Relaxed structures from a DFT study of a Si dangling bond (backed by three C) near the interface of SiO2 on the polar faces of 4H-SiC

They can include metastable forms and reference structures, such as a clean host or a free molecule. Learned potentials proposed many of the starting structures, and made any amorphous part.

A reaction's end (C91H9O63Si120, charge -1), relaxed in r2SCAN:
283
Lattice="11.0972 0 0 -0.4268 11.089 0 -0.8096 0.6209 25.9901" pbc="T T T"
C 4.065 4.633 0.491
C 4.937 1.632 0.631
C 3.174 7.623 0.611
C 10.855 0.109 0.746
C 7.966 1.039 0.72
C 1.89 2.38 0.743
C 0.976 5.299 0.712
C 6.162 6.861 0.684
C 8.28 9.026 0.684
C 2.322 10.558 0.742
C 10.019 3.049 0.768
C 7.037 3.888 0.761
C 9.188 6.065 0.797
C 0.187 8.287 0.786
C 5.308 9.813 0.766
Si 3.63 2.896 1.221
Si 2.758 5.851 1.159
Si 6.601 2.173 1.334
Si 5.743 5.127 1.281
Si 7.858 7.319 1.337
Si 4.881 8.083 1.319
Si 1.899 8.816 1.329
Si 7.038 10.319 1.257
Si 4.038 11.04 1.348
Si 1.464 0.659 1.365
Si 0.61 3.577 1.37
Si 8.742 4.315 1.376
Si -0.221 6.583 1.421
Si 9.987 9.497 1.363
Si 9.638 1.362 1.48
C 3.625 2.896 3.147
C 2.755 5.841 3.11
C 1.473 0.666 3.243
C 6.599 2.148 3.218
C 0.624 3.607 3.245
C 8.741 4.354 3.246
C 5.733 5.109 3.179
C 7.881 7.317 3.217
C 4.883 8.069 3.2
C 1.91 8.803 3.215
C 10.005 9.518 3.242
C 7.039 10.309 3.175
C 4.04 11.033 3.225
C 9.607 1.385 3.313
C -0.216 6.57 3.272
Si 6.176 0.426 3.849
Si 3.189 1.175 3.845
Si 5.315 3.384 3.831
Si 2.346 4.123 3.81
Si 7.444 5.592 3.843
Si 4.453 6.338 3.813
Si 1.502 7.07 3.841
Si 6.596 8.568 3.825
Si 0.215 1.893 3.909
Si 8.304 2.63 3.878
Si 10.451 4.842 3.881
Si 9.587 7.802 3.878
Si 3.611 9.304 3.854
Si 0.624 10.024 3.869
Si 8.732 10.748 3.887
C 6.176 0.415 5.738
C 3.189 1.17 5.743
C 5.319 3.378 5.728
C 2.348 4.123 5.719
C 7.448 5.594 5.73
C 4.459 6.341 5.714
C 1.499 7.071 5.733
C 6.595 8.563 5.721
C 3.612 9.301 5.745
C 0.206 1.896 5.78
C 8.303 2.629 5.755
C 10.449 4.848 5.756
C 9.59 7.805 5.756
C 0.627 10.027 5.76
C 8.73 10.752 5.765
Si 1.486 0.667 6.396
Si 9.585 1.394 6.38
Si 6.592 2.136 6.37
Si 3.618 2.89 6.378
Si 0.646 3.628 6.376
Si 8.734 4.359 6.366
Si 5.736 5.109 6.353
Si 2.767 5.842 6.377
Si -0.21 6.577 6.369
Si 7.87 7.326 6.357
Si 4.889 8.064 6.365
Si 1.912 8.796 6.386
Si 10.017 9.529 6.395
Si 7.021 10.275 6.389
Si 4.043 11.023 6.382
C 9.584 1.391 8.248
C 6.588 2.127 8.247
C 0.651 3.63 8.249
C 8.738 4.357 8.236
C 5.734 5.112 8.229
C -0.206 6.582 8.239
C 7.868 7.333 8.227
C 1.484 0.67 8.279
C 3.619 2.884 8.27
C 2.765 5.841 8.269
C 4.891 8.063 8.255
C 1.912 8.797 8.27
C 10.018 9.534 8.274
C 7.021 10.279 8.276
C 4.041 11.02 8.272
Si 10.046 3.108 8.849
Si 6.999 3.859 8.833
Si 9.169 6.115 8.829
Si 7.88 0.918 8.912
Si 4.888 1.652 8.933
Si 1.915 2.401 8.922
Si 4.04 4.607 8.914
Si 1.059 5.349 8.918
Si 6.17 6.831 8.887
Si 3.192 7.565 8.921
Si 0.205 8.299 8.909
Si 8.304 9.045 8.903
Si 5.314 9.783 8.918
Si 2.337 10.524 8.915
Si -0.657 11.265 8.907
C 10.058 3.097 10.706
C 6.992 3.85 10.68
C 9.17 6.122 10.668
C 7.885 0.923 10.818
C 1.912 2.411 10.823
C 4.044 4.609 10.806
C 1.057 5.346 10.819
C 6.172 6.83 10.779
C 3.197 7.567 10.818
C 0.201 8.296 10.794
C 8.303 9.045 10.794
C 5.315 9.783 10.818
C 2.332 10.526 10.791
C -0.662 11.274 10.795
C 4.888 1.65 10.853
Si 8.74 4.361 11.103
Si 1.482 0.674 11.411
Si 6.611 2.166 11.446
Si 5.771 5.092 11.387
Si -0.24 6.566 11.438
Si 7.89 7.296 11.393
Si 1.902 8.79 11.45
Si 10.024 9.54 11.406
Si 7.025 10.278 11.439
Si 9.595 1.428 11.452
Si 3.609 2.905 11.492
Si 0.612 3.629 11.461
Si 2.764 5.849 11.483
Si 4.901 8.057 11.466
Si 4.024 10.998 11.474
C 8.745 4.34 12.825
C 1.48 0.68 13.267
C 5.822 5.079 13.267
C -0.285 6.535 13.314
C 7.899 7.274 13.29
C 1.89 8.806 13.296
C 10.024 9.559 13.274
C 7.026 10.28 13.325
C 9.59 1.455 13.426
C 6.625 2.177 13.376
C 3.592 2.914 13.445
C 0.572 3.633 13.412
C 2.802 5.847 13.35
C 4.918 8.053 13.404
C 4.029 10.985 13.391
Si 7.638 5.437 13.797
Si 8.359 2.881 13.878
Si 10.2 4.81 13.856
Si 4.542 6.29 13.916
Si 9.606 7.807 13.858
Si 0.637 10.034 13.892
Si 8.737 10.779 13.928
Si 6.172 0.43 13.954
Si 3.17 1.149 13.952
Si 0.233 1.883 13.989
Si 5.349 3.412 13.955
Si 2.267 4.205 14.034
Si 6.655 8.525 13.963
Si 3.549 9.22 14.026
Si 1.426 7.08 14.141
C 8.711 4.396 15.144
O 9.51 7.963 15.488
O 0.669 10.226 15.542
O 6.064 0.444 15.574
O 2.965 1.038 15.588
O 5.5 3.619 15.593
O 4.804 6.166 15.553
O 6.968 8.584 15.602
O 8.723 10.539 15.566
O 0.429 1.67 15.657
O 2.059 4.406 15.669
O 3.375 9.003 15.663
Si 8.469 9.027 16.129
Si 1.538 0.558 16.214
H 8.686 4.435 16.23
Si 5.185 4.914 16.516
H -0.058 6.186 16.471
H -0.345 5.641 16.893
Si 6.211 0.751 17.134
H 10.395 1.742 17.073
Si 2.403 5.129 17.083
O 2.451 6.74 17.112
Si 3.059 8.242 17.074
O 7.435 1.791 17.319
O 3.894 4.583 17.434
O 6.288 5.269 17.648
O 4.875 1.461 17.738
O 8.736 8.981 17.702
O 1.657 0.433 17.821
O 4.516 8.178 17.786
O 10.01 1.539 17.94
O 6.061 10.411 17.866
O 2.075 9.105 18.045
O 1.518 4.565 18.327
Si 8.602 2.161 18.371
O 8.727 3.783 18.517
Si 5.557 9.062 18.62
O 8.938 6.497 18.71
Si 8.375 8.004 18.93
Si 1.479 10.328 18.915
O 6.764 8.066 19.036
Si 4.559 2.212 19.14
Si 5.877 5.036 19.237
O 2.996 2.587 19.303
O 5.491 3.479 19.42
Si 8.692 5.087 19.481
Si 1.889 3.699 19.649
O 0.063 10.028 19.636
H 4.831 5.934 19.713
O 8.163 1.46 19.768
O 4.853 9.543 19.984
O 7.218 5.229 20.134
O 0.527 3.002 20.198
O 2.505 10.665 20.153
O 4.981 1.153 20.28
O 9.031 8.61 20.268
O 9.795 4.88 20.641
Si 4.057 10.759 20.656
Si 10.09 9.705 20.798
O 2.437 4.648 20.881
Si 8.67 1.176 21.267
Si -0.52 3.613 21.285
O 9.261 11.001 21.308
O 9.517 2.488 21.725
O 1.057 6.705 21.743
O -0.232 9.032 22.057
O 7.351 0.935 22.201
Si 1.652 5.252 22.167
O 4.513 10.67 22.215
O 0.404 4.231 22.492
Si 0.196 7.646 22.74
Si 5.621 11.523 23.051
O 9.969 6.803 23.189
O 2.53 5.517 23.504
O 5.224 1.571 23.822
O 1.142 7.925 24.032
O 8.839 4.462 24.086
O 4.107 3.701 24.21
O 9.775 2.034 24.306
O 5.083 5.989 24.298
O 3.939 8.18 24.254
O 6.68 8.245 24.265
O 2.394 10.117 24.322
O 8.711 10.378 24.318
O 6.162 10.651 24.289
O 0.004 11.235 24.319
O 2.624 1.583 24.353
Si 9.597 5.88 24.457
Si 3.68 5.177 24.597
Si 4.078 2.205 24.739
Si 5.324 7.512 24.808
Si 2.444 8.561 24.753
Si 7.318 9.672 24.822
Si 1.503 11.318 24.891
Si 9.637 11.626 24.874
Si 8.805 3.123 25.032
O 7.453 2.141 25.309
O -0.087 5.667 25.27
O 8.554 6.765 25.338
H 0.999 3.012 25.638
H 6.259 4.496 25.656
H -0.642 8.86 25.68
H 4.467 10.446 25.664

A reaction's end (C91H9O63Si120, charge -1), relaxed in r2SCAN:
283
Lattice="11.0972 0 0 -0.4268 11.089 0 -0.8096 0.6209 25.9901" pbc="T T T"
C 4.061 4.634 0.497
C 4.933 1.634 0.639
C 3.172 7.622 0.619
C 7.963 1.039 0.725
C 1.888 2.379 0.749
C 0.974 5.299 0.718
C 6.159 6.86 0.689
C 8.277 9.025 0.689
C 2.319 10.558 0.748
C 10.852 0.109 0.751
C 10.017 3.049 0.773
C 7.035 3.887 0.766
C 9.185 6.064 0.803
C 0.185 8.286 0.791
C 5.305 9.813 0.772
Si 3.627 2.896 1.23
Si 2.755 5.85 1.167
Si 6.598 2.172 1.341
Si 5.74 5.126 1.287
Si 7.855 7.318 1.343
Si 4.88 8.082 1.326
Si 1.897 8.815 1.336
Si 7.035 10.318 1.263
Si 1.461 0.658 1.371
Si 0.608 3.576 1.376
Si 8.739 4.314 1.381
Si -0.224 6.582 1.426
Si 9.985 9.496 1.368
Si 4.036 11.04 1.355
Si 9.635 1.363 1.486
C 2.754 5.838 3.117
C 1.471 0.664 3.249
C 6.597 2.147 3.225
C 3.623 2.894 3.155
C 5.731 5.106 3.185
C 7.877 7.315 3.222
C 4.881 8.066 3.206
C 1.908 8.801 3.221
C 10.002 9.517 3.246
C 7.036 10.308 3.18
C 4.038 11.032 3.231
C 9.605 1.384 3.318
C 0.622 3.604 3.251
C 8.738 4.351 3.251
C -0.219 6.567 3.276
Si 5.313 3.382 3.84
Si 2.343 4.121 3.819
Si 7.441 5.59 3.85
Si 4.452 6.335 3.821
Si 1.499 7.067 3.845
Si 6.594 8.567 3.831
Si 6.174 0.425 3.857
Si 3.187 1.173 3.852
Si 0.213 1.891 3.915
Si 8.301 2.627 3.885
Si 10.448 4.839 3.885
Si 9.584 7.8 3.881
Si 3.611 9.302 3.858
Si 0.621 10.022 3.874
Si 8.728 10.748 3.891
C 6.174 0.412 5.748
C 5.316 3.375 5.738
C 2.345 4.119 5.727
C 7.446 5.59 5.737
C 4.459 6.336 5.722
C 1.497 7.067 5.734
C 6.593 8.56 5.726
C 3.615 9.298 5.746
C 3.187 1.166 5.752
C 0.204 1.891 5.786
C 8.3 2.625 5.761
C 10.446 4.844 5.758
C 9.587 7.802 5.757
C 0.624 10.024 5.764
C 8.725 10.752 5.767
Si 1.483 0.662 6.405
Si 9.582 1.39 6.389
Si 6.59 2.134 6.381
Si 3.614 2.886 6.386
Si 0.641 3.623 6.383
Si 8.733 4.354 6.372
Si 5.736 5.105 6.366
Si 2.765 5.839 6.383
Si -0.213 6.573 6.369
Si 7.868 7.324 6.362
Si 4.89 8.06 6.372
Si 1.915 8.792 6.381
Si 10.009 9.527 6.393
Si 7.02 10.271 6.397
Si 4.041 11.019 6.389
C 8.738 4.35 8.238
C 5.736 5.104 8.248
C -0.21 6.581 8.234
C 7.865 7.33 8.229
C 1.482 0.663 8.291
C 9.581 1.386 8.258
C 6.587 2.124 8.262
C 3.615 2.878 8.28
C 0.644 3.623 8.255
C 2.762 5.836 8.274
C 4.894 8.055 8.264
C 1.92 8.793 8.257
C 10.008 9.533 8.265
C 7.02 10.271 8.287
C 4.04 11.014 8.281
Si 9.165 6.11 8.828
Si 7.879 0.909 8.919
Si 4.886 1.645 8.939
Si 1.908 2.398 8.932
Si 10.041 3.105 8.86
Si 7.01 3.856 8.855
Si 4.038 4.602 8.919
Si 1.047 5.347 8.924
Si 6.175 6.826 8.903
Si 3.191 7.559 8.916
Si 0.206 8.308 8.884
Si 8.305 9.033 8.915
Si 5.313 9.775 8.925
Si 2.336 10.513 8.918
Si -0.662 11.254 8.916
C 10.052 3.092 10.721
C 7.012 3.844 10.712
C 9.154 6.117 10.656
C 0.211 8.337 10.731
C 7.882 0.907 10.823
C 1.904 2.405 10.837
C 4.047 4.596 10.816
C 1.04 5.347 10.818
C 6.176 6.822 10.803
C 3.192 7.557 10.819
C 8.307 9.026 10.816
C 5.314 9.77 10.826
C 2.337 10.515 10.804
C -0.668 11.262 10.808
C 4.885 1.64 10.862
Si 8.764 4.374 11.147
Si 1.475 0.662 11.415
Si 6.612 2.15 11.449
Si 5.779 5.081 11.4
Si 2.751 5.824 11.443
Si 7.906 7.274 11.435
Si 1.888 8.785 11.422
Si 10.031 9.517 11.424
Si 7.028 10.26 11.445
Si 9.593 1.416 11.452
Si 3.603 2.89 11.499
Si 0.598 3.635 11.477
Si -0.277 6.641 11.464
Si 4.899 8.043 11.471
Si 4.027 10.985 11.481
C 8.807 4.363 12.882
C 1.484 0.644 13.273
C 5.823 5.052 13.282
C 2.792 5.806 13.322
C 1.866 8.755 13.303
C 10.036 9.5 13.31
C 7.024 10.254 13.329
C 9.589 1.423 13.414
C 6.622 2.151 13.373
C 0.568 3.593 13.434
C 7.932 7.228 13.356
C 4.918 8.027 13.414
C 4.023 10.955 13.405
C 3.59 2.893 13.462
Si 7.643 5.396 13.844
Si 8.353 2.841 13.879
Si 4.545 6.266 13.916
Si 0.624 10.009 13.902
Si 8.734 10.752 13.936
Si 6.173 0.406 13.967
Si 3.167 1.123 13.964
Si 0.229 1.842 13.985
Si 5.35 3.385 13.963
Si 2.253 4.17 14.043
Si 1.488 7.015 13.996
Si 9.664 7.719 13.981
Si 6.663 8.505 13.989
Si 10.206 4.714 14.055
Si 3.554 9.191 14.052
C -0.207 6.388 14.515
C 8.642 4.236 15.206
H 1.972 7.239 15.335
O 6.047 0.455 15.589
O 2.957 1.025 15.601
O 5.489 3.595 15.603
O 4.751 6.133 15.558
H -0.203 6.398 15.62
O 9.38 8.111 15.576
O 6.864 8.659 15.638
O 0.687 10.192 15.554
O 8.638 10.637 15.587
O 0.417 1.634 15.656
O 2.035 4.494 15.668
O 3.385 9.009 15.698
Si 1.532 0.536 16.223
Si 8.345 9.147 16.19
H 8.548 4.216 16.286
Si 5.169 4.889 16.521
Si 6.19 0.769 17.15
H 10.364 1.736 17.064
Si 2.407 5.134 17.118
Si 3.087 8.255 17.128
O 2.454 6.749 17.232
O 7.413 1.808 17.342
O 3.881 4.549 17.443
O 6.266 5.273 17.646
O 1.64 0.432 17.832
O 4.855 1.485 17.75
O 4.545 8.171 17.813
O 8.622 9.101 17.769
O 9.997 1.567 17.945
O 6.031 10.434 17.898
O 2.108 9.132 18.085
O 1.484 4.558 18.323
Si 8.588 2.185 18.383
O 8.709 3.809 18.526
O 8.923 6.547 18.696
Si 5.548 9.084 18.665
Si 1.473 10.347 18.944
Si 8.349 8.05 18.961
O 6.74 8.089 19.12
Si 4.544 2.235 19.155
Si 5.867 5.056 19.243
O 2.979 2.603 19.319
O 5.478 3.501 19.44
Si 8.686 5.128 19.469
O 0.056 10.028 19.649
Si 1.863 3.708 19.658
H 4.815 5.952 19.709
O 8.158 1.482 19.781
O 4.801 9.561 20.003
O 7.212 5.268 20.126
O 0.503 3.015 20.21
O 2.477 10.71 20.19
O 4.97 1.175 20.294
O 9.032 8.622 20.301
O 9.791 4.917 20.629
Si 4.033 10.79 20.683
Si 10.086 9.725 20.823
O 2.413 4.671 20.876
Si 8.664 1.201 21.28
Si -0.542 3.646 21.29
O 9.266 11.033 21.318
O 9.491 2.527 21.735
O 1.051 6.733 21.749
O -0.237 9.057 22.084
O 7.347 0.947 22.211
Si 1.639 5.277 22.17
O 4.502 10.697 22.235
O 0.386 4.262 22.494
Si 0.188 7.663 22.755
Si 5.621 11.538 23.068
O 9.963 6.812 23.198
O 2.525 5.531 23.503
O 5.232 1.589 23.843
O 1.135 7.929 24.049
O 8.839 4.463 24.091
O 4.085 3.704 24.211
O 9.775 2.034 24.308
O 5.078 5.988 24.302
O 3.934 8.178 24.261
O 6.675 8.247 24.269
O 2.393 10.116 24.328
O 8.708 10.378 24.323
O 6.16 10.654 24.296
O 0.002 11.234 24.325
O 2.624 1.579 24.357
Si 9.594 5.883 24.463
Si 3.671 5.183 24.601
Si 4.071 2.211 24.749
Si 5.321 7.511 24.814
Si 2.442 8.561 24.764
Si 7.315 9.672 24.828
Si 1.502 11.317 24.899
Si 9.635 11.626 24.88
Si 8.806 3.124 25.038
O 7.455 2.139 25.315
O -0.089 5.668 25.275
O 8.548 6.764 25.344
H 0.998 3.012 25.644
H 6.256 4.495 25.661
H -0.644 8.861 25.686
H 4.463 10.445 25.67

A reaction's end (C91H9O63Si120, charge -1), relaxed in r2SCAN:
283
Lattice="11.0972 0 0 -0.4268 11.089 0 -0.8096 0.6209 25.9901" pbc="T T T"
C 4.061 4.633 0.499
C 4.932 1.632 0.64
C 3.17 7.623 0.619
C 7.961 1.039 0.728
C 0.972 5.299 0.72
C 6.157 6.861 0.692
C 8.275 9.026 0.692
C 10.851 0.109 0.754
C 1.886 2.38 0.751
C 10.014 3.05 0.776
C 7.033 3.888 0.769
C 9.184 6.065 0.806
C 0.183 8.287 0.794
C 5.304 9.814 0.774
C 2.317 10.558 0.75
Si 3.626 2.896 1.23
Si 2.754 5.851 1.167
Si 6.596 2.173 1.342
Si 5.738 5.128 1.289
Si 7.854 7.32 1.345
Si 4.877 8.083 1.327
Si 1.895 8.816 1.337
Si 7.033 10.319 1.265
Si 1.459 0.659 1.373
Si 0.606 3.577 1.378
Si 8.738 4.316 1.384
Si -0.225 6.583 1.429
Si 9.983 9.497 1.37
Si 4.034 11.04 1.356
Si 9.633 1.363 1.488
C 2.751 5.841 3.118
C 6.595 2.149 3.227
C 3.62 2.896 3.155
C 5.729 5.109 3.187
C 7.876 7.317 3.225
C 4.878 8.07 3.208
C 1.905 8.803 3.223
C 10 9.519 3.25
C 7.035 10.31 3.183
C 4.035 11.033 3.233
C 1.469 0.666 3.251
C 9.603 1.385 3.321
C 0.62 3.607 3.254
C 8.737 4.354 3.254
C -0.221 6.57 3.28
Si 5.311 3.384 3.839
Si 2.341 4.124 3.819
Si 4.449 6.339 3.821
Si 1.497 7.07 3.849
Si 6.592 8.569 3.833
Si 6.172 0.427 3.857
Si 3.185 1.176 3.853
Si 0.211 1.894 3.917
Si 8.3 2.63 3.886
Si 10.446 4.842 3.889
Si 7.439 5.592 3.851
Si 9.583 7.802 3.886
Si 3.607 9.304 3.862
Si 0.619 10.024 3.877
Si 8.727 10.749 3.895
C 6.172 0.415 5.746
C 5.314 3.378 5.736
C 2.344 4.124 5.727
C 7.444 5.594 5.738
C 4.454 6.341 5.722
C 1.494 7.072 5.741
C 6.591 8.563 5.729
C 3.185 1.17 5.751
C 0.202 1.896 5.788
C 8.299 2.63 5.763
C 10.445 4.848 5.764
C 9.586 7.806 5.764
C 3.608 9.301 5.753
C 0.623 10.027 5.768
C 8.726 10.753 5.773
Si 1.482 0.667 6.404
Si 9.581 1.394 6.388
Si 6.587 2.136 6.377
Si 3.613 2.89 6.386
Si 0.641 3.628 6.384
Si 8.73 4.36 6.374
Si 5.731 5.11 6.361
Si 2.763 5.843 6.386
Si -0.214 6.577 6.377
Si 7.866 7.326 6.365
Si 4.885 8.065 6.373
Si 1.908 8.796 6.394
Si 10.013 9.529 6.403
Si 7.017 10.276 6.397
Si 4.038 11.024 6.39
C 8.734 4.358 8.244
C 5.729 5.112 8.237
C -0.21 6.583 8.247
C 7.864 7.333 8.235
C 1.48 0.67 8.287
C 9.579 1.392 8.256
C 6.584 2.127 8.255
C 3.614 2.884 8.278
C 0.646 3.63 8.257
C 2.76 5.842 8.277
C 4.887 8.063 8.263
C 1.908 8.797 8.278
C 10.014 9.534 8.282
C 7.016 10.279 8.284
C 4.037 11.02 8.28
Si 6.995 3.86 8.841
Si 9.164 6.115 8.837
Si 7.876 0.918 8.919
Si 4.884 1.652 8.941
Si 1.911 2.402 8.93
Si 10.042 3.108 8.857
Si 4.036 4.608 8.922
Si 1.055 5.349 8.926
Si 6.166 6.831 8.895
Si 3.188 7.565 8.929
Si 0.201 8.3 8.917
Si 8.3 9.045 8.911
Si 5.309 9.783 8.926
Si 2.333 10.524 8.923
Si -0.661 11.265 8.915
C 10.054 3.097 10.714
C 6.988 3.85 10.688
C 9.165 6.122 10.676
C 7.881 0.923 10.825
C 1.908 2.411 10.831
C 4.04 4.609 10.814
C 1.053 5.346 10.827
C 6.167 6.83 10.787
C 3.193 7.567 10.826
C 0.196 8.297 10.802
C 8.298 9.045 10.802
C 5.311 9.783 10.825
C 2.328 10.526 10.799
C -0.666 11.274 10.803
C 4.883 1.65 10.861
Si 8.736 4.362 11.111
Si 1.477 0.674 11.419
Si 5.767 5.092 11.395
Si -0.244 6.567 11.445
Si 7.885 7.296 11.401
Si 10.019 9.54 11.413
Si 7.021 10.278 11.447
Si 9.59 1.428 11.46
Si 6.607 2.166 11.453
Si 3.605 2.905 11.5
Si 0.607 3.63 11.47
Si 2.76 5.85 11.492
Si 4.896 8.058 11.474
Si 1.898 8.79 11.458
Si 4.019 10.998 11.481
C 8.742 4.34 12.833
C 1.476 0.68 13.275
C 5.817 5.079 13.274
C -0.29 6.536 13.322
C 7.895 7.274 13.297
C 1.886 8.806 13.305
C 10.019 9.559 13.281
C 7.021 10.281 13.333
C 9.586 1.455 13.434
C 6.621 2.177 13.383
C 0.568 3.633 13.421
C 2.798 5.847 13.358
C 4.913 8.054 13.411
C 4.025 10.985 13.399
C 3.588 2.915 13.453
Si 7.633 5.437 13.805
Si 8.355 2.882 13.885
Si 10.197 4.811 13.865
Si 4.538 6.29 13.924
Si 9.601 7.808 13.864
Si 0.633 10.034 13.9
Si 8.733 10.779 13.936
Si 6.168 0.43 13.962
Si 3.166 1.149 13.96
Si 0.229 1.883 13.998
Si 5.345 3.412 13.962
Si 2.263 4.205 14.042
Si 6.651 8.525 13.97
Si 3.545 9.221 14.034
Si 1.422 7.08 14.149
C 8.706 4.396 15.152
O 9.505 7.963 15.494
O 0.665 10.226 15.55
O 6.059 0.445 15.582
O 2.961 1.038 15.596
O 5.498 3.619 15.6
O 4.801 6.166 15.56
O 6.964 8.584 15.61
O 8.718 10.539 15.574
O 0.425 1.67 15.665
O 2.055 4.405 15.678
O 3.372 9.004 15.67
Si 8.464 9.027 16.136
Si 1.534 0.558 16.222
H 8.678 4.431 16.238
Si 5.182 4.913 16.524
H -0.057 6.203 16.483
H -0.34 5.684 16.94
Si 6.208 0.751 17.142
H 10.392 1.746 17.083
Si 2.401 5.129 17.091
O 2.453 6.739 17.119
Si 3.056 8.243 17.082
O 7.431 1.792 17.326
O 3.891 4.58 17.441
O 4.872 1.458 17.748
O 6.284 5.27 17.656
O 8.735 8.979 17.709
O 1.654 0.433 17.829
O 4.512 8.181 17.795
O 10.007 1.54 17.949
O 6.062 10.412 17.872
O 2.07 9.104 18.052
O 1.515 4.567 18.335
Si 8.598 2.162 18.38
O 8.721 3.783 18.527
Si 5.556 9.064 18.627
O 8.935 6.496 18.718
Si 8.373 8.003 18.937
Si 1.475 10.327 18.923
O 6.761 8.066 19.042
Si 4.555 2.213 19.149
Si 5.873 5.037 19.245
O 2.993 2.587 19.31
O 5.488 3.479 19.426
Si 8.687 5.087 19.49
O 0.06 10.03 19.645
Si 1.886 3.7 19.657
H 4.824 5.933 19.72
O 8.158 1.459 19.776
O 4.856 9.547 19.992
O 7.213 5.231 20.142
O 0.523 3.004 20.205
O 2.503 10.663 20.16
O 4.976 1.155 20.292
O 9.029 8.609 20.275
O 9.79 4.88 20.651
Si 4.054 10.759 20.665
Si 10.086 9.705 20.806
O 2.434 4.648 20.89
Si 8.665 1.175 21.275
Si -0.524 3.613 21.293
O 9.255 10.999 21.316
O 9.513 2.486 21.732
O 1.053 6.705 21.751
O -0.235 9.032 22.065
O 7.346 0.935 22.209
Si 1.647 5.252 22.176
O 4.509 10.669 22.224
O 0.399 4.231 22.5
Si 0.192 7.646 22.748
Si 5.617 11.523 23.059
O 9.964 6.803 23.198
O 2.525 5.517 23.513
O 5.219 1.571 23.83
O 1.138 7.926 24.041
O 8.834 4.462 24.094
O 4.105 3.701 24.218
O 9.771 2.034 24.314
O 5.079 5.989 24.306
O 3.934 8.181 24.263
O 6.676 8.246 24.273
O 2.39 10.117 24.33
O 8.707 10.378 24.326
O 6.158 10.652 24.297
O 0 11.235 24.327
O 2.619 1.584 24.361
Si 9.593 5.88 24.465
Si 3.676 5.178 24.605
Si 4.074 2.205 24.747
Si 5.32 7.512 24.816
Si 2.44 8.561 24.761
Si 7.314 9.672 24.83
Si 1.499 11.319 24.9
Si 9.633 11.626 24.882
Si 8.801 3.124 25.04
O 7.449 2.141 25.318
O -0.091 5.667 25.278
O 8.55 6.766 25.346
H 0.994 3.013 25.646
H 6.255 4.496 25.664
H -0.646 8.861 25.688
H 4.463 10.446 25.672
